Relaxed crystal structures

La3BiMgO4 (I4mm), relaxed in r2SCAN:
{"group": "I4mm", "cell": {"a": 4.121, "c": 19.786}, "sites": [["Bi", "2a", 0, 0, 0], ["La", "2a", 0, 0, 0.589], ["La", "2a", 0, 0, 0.7676], ["La", "2a", 0, 0, 0.3908], ["Mg", "2a", 0, 0, 0.1611], ["O", "4b", 0, 0.5, 0.1689], ["O", "4b", 0, 0.5, 0.3276]]}

La4Bi2MgO4 (I4/mmm), relaxed in r2SCAN:
{"group": "I4/mmm", "cell": {"a": 4.14, "c": 27.259}, "sites": [["Mg", "2a", 0, 0, 0], ["O", "4c", 0, 0.5, 0], ["La", "4e", 0, 0, 0.4375], ["Bi", "4e", 0, 0, 0.1239], ["La", "4e", 0, 0, 0.2936], ["O", "4d", 0, 0.5, 0.25]]}

Ac4Bi2MgO4 (I4/mmm), relaxed in r2SCAN:
{"group": "I4/mmm", "cell": {"a": 4.256, "c": 28.255}, "sites": [["Mg", "2a", 0, 0, 0], ["O", "4c", 0, 0.5, 0], ["Ac", "4e", 0, 0, 0.4372], ["Bi", "4e", 0, 0, 0.1232], ["Ac", "4e", 0, 0, 0.2947], ["O", "4d", 0, 0.5, 0.25]]}

La4Bi2MgO4 (Cmce), relaxed in r2SCAN:
{"group": "Cmce", "cell": {"a": 27.291, "b": 5.863, "c": 5.864}, "sites": [["Mg", "4a", 0, 0, 0], ["O", "8f", 0, 0.2749, 0.2251], ["La", "8d", 0.4368, 0, 0], ["Bi", "8d", 0.1241, 0, 0], ["La", "8d", 0.2934, 0, 0], ["O", "8e", 0.25, 0.25, 0.25]]}

Bi2Mg9O9 (Cmme), relaxed in r2SCAN:
{"group": "Cmme", "cell": {"a": 4.154, "b": 12.484, "c": 19.9}, "sites": [["Bi", "8m", 0, 0.1249, 0.0553], ["Mg", "4g", 0, 0.25, 0.2346], ["Mg", "8m", 0, 0.5833, 0.2349], ["O", "4g", 0, 0.25, 0.7673], ["O", "8m", 0, 0.0833, 0.2334], ["O", "4g", 0, 0.25, 0.3405], ["O", "8m", 0, 0.5834, 0.3406], ["Mg", "4g", 0, 0.25, 0.6597], ["Mg", "8m", 0, 0.0834, 0.3403], ["Mg", "4g", 0, 0.25, 0.4468], ["Mg", "8m", 0, 0.5834, 0.4468], ["O", "4g", 0, 0.25, 0.5532], ["O", "8m", 0, 0.0833, 0.4468]]}

CsMgBi (P63/mmc), relaxed in r2SCAN:
{"group": "P6_3/mmc", "cell": {"a": 4.959, "c": 12.251}, "sites": [["Cs", "2a", 0, 0, 0], ["Mg", "2c", "1/3", "2/3", 0.25], ["Bi", "2d", "1/3", "2/3", 0.75]]}

CsMgBi (Cmcm), relaxed in r2SCAN:
{"group": "Cmcm", "cell": {"a": 4.954, "b": 19.519, "c": 5.042}, "sites": [["Mg", "4c", 0, 0.7498, 0.25], ["Bi", "4c", 0, 0.336, 0.25], ["Cs", "4c", 0, 0.0845, 0.25]]}
